Relaxed structures: Ti4N3

In Ti4N3, every Ti atom was replaced by V, Zr, Nb or Hf. Each began in the structure of Ti4N3, and the atoms and the lattice relaxed within its symmetry.

Ti4N3 (R-3m), relaxed in PBEsol (Quantum ESPRESSO):
{"group": "R-3m", "cell": {"a": 2.972, "c": 28.721}, "sites": [["N", "3a", 0, 0, 0], ["N", "6c", 0, 0, 0.4186], ["Ti", "6c", 0, 0, 0.1248], ["Ti", "6c", 0, 0, 0.2902]]}

V4N3 (R-3m), relaxed in r2SCAN (VASP):
{"group": "R-3m", "cell": {"a": 2.906, "c": 27.302}, "sites": [["N", "3a", 0, 0, 0], ["N", "6c", 0, 0, 0.4214], ["V", "6c", 0, 0, 0.1252], ["V", "6c", 0, 0, 0.288]]}

V4N3 (R-3m), relaxed in PBEsol (Quantum ESPRESSO):
{"group": "R-3m", "cell": {"a": 2.889, "c": 27.051}, "sites": [["N", "3a", 0, 0, 0], ["N", "6c", 0, 0, 0.4215], ["V", "6c", 0, 0, 0.1246], ["V", "6c", 0, 0, 0.2878]]}

Zr4N3 (R-3m), relaxed in PBEsol (Quantum ESPRESSO):
{"group": "R-3m", "cell": {"a": 3.234, "c": 31.355}, "sites": [["N", "3a", 0, 0, 0], ["N", "6c", 0, 0, 0.417], ["Zr", "6c", 0, 0, 0.1239], ["Zr", "6c", 0, 0, 0.2907]]}

Nb4N3 (R-3m), unstable to distortion according to a learned potential, relaxed in PBEsol (Quantum ESPRESSO):
{"group": "R-3m", "cell": {"a": 3.097, "c": 29.692}, "sites": [["N", "3a", 0, 0, 0], ["N", "6c", 0, 0, 0.4197], ["Nb", "6c", 0, 0, 0.1254], ["Nb", "6c", 0, 0, 0.29]]}

Hf4N3 (R-3m), relaxed in PBEsol (Quantum ESPRESSO):
{"group": "R-3m", "cell": {"a": 3.192, "c": 30.883}, "sites": [["Hf", "6c", 0, 0, 0.1252], ["Hf", "6c", 0, 0, 0.2903], ["N", "3a", 0, 0, 0], ["N", "6c", 0, 0, 0.4168]]}

V4N3 (R-3m), held on the lattice of Ti4N3, relaxed in r2SCAN (VASP):
{"group": "R-3m", "cell": {"a": 2.996, "c": 28.955}, "sites": [["N", "3a", 0, 0, 0], ["N", "6c", 0, 0, 0.4201], ["V", "6c", 0, 0, 0.1207], ["V", "6c", 0, 0, 0.2885]]}

V4N3 (R-3m), held on the lattice of Ti4N3, relaxed in PBEsol (Quantum ESPRESSO):
{"group": "R-3m", "cell": {"a": 2.972, "c": 28.721}, "sites": [["N", "3a", 0, 0, 0], ["N", "6c", 0, 0, 0.4199], ["V", "6c", 0, 0, 0.1201], ["V", "6c", 0, 0, 0.2885]]}
